Relaxed structures from a DFT study of the gas-phase protolysis Cu(Me-amd) + HCl → CuCl + HMe-amd; HMe-amd: N,N'-dimethylacetamidine, Me-amd: N,N'-dimethylacetamidinate

They can include metastable forms and fragments. Learned potentials proposed many of the starting structures.

The products' complex (4 C, 1 Cl, 1 Cu, 10 H and 2 N atoms, singlet), relaxed in ωB97X-D3(BJ):
18
pbc="F F F"
Cu -1.433 -0.508 1.715
C 1.292 -1.251 1.421
H 2.27 -1.703 1.636
H 0.535 -2.05 1.393
H 1.034 -0.565 2.244
N 1.385 -0.555 0.151
C 0.388 0.13 -0.454
C 0.754 0.765 -1.773
H 0.619 1.855 -1.722
H 1.796 0.556 -2.05
H 0.099 0.388 -2.572
N -0.793 0.233 0.066
C -1.804 0.997 -0.671
H -2.737 1.006 -0.095
H -2.021 0.547 -1.655
H -1.495 2.044 -0.827
Cl -2.155 -1.312 3.522
H 2.266 -0.579 -0.328

The reactants' complex (4 C, 1 Cl, 1 Cu, 10 H and 2 N atoms, singlet), relaxed in ωB97X-D3(BJ):
18
pbc="F F F"
Cu 1.809 -0.134 1.072
C -1.286 -1.555 1.233
H -0.983 -2.151 2.108
H -1.623 -2.273 0.46
H -2.17 -0.963 1.542
N -0.17 -0.741 0.811
C -0.247 0.082 -0.224
C -1.481 0.272 -1.075
H -1.795 1.327 -1.051
H -2.32 -0.351 -0.743
H -1.255 0.028 -2.125
N 0.875 0.753 -0.471
C 0.968 1.693 -1.562
H 1.978 2.128 -1.579
H 0.798 1.228 -2.554
H 0.253 2.536 -1.473
Cl 3.564 -0.504 2.406
H 3.086 -1.376 3.224
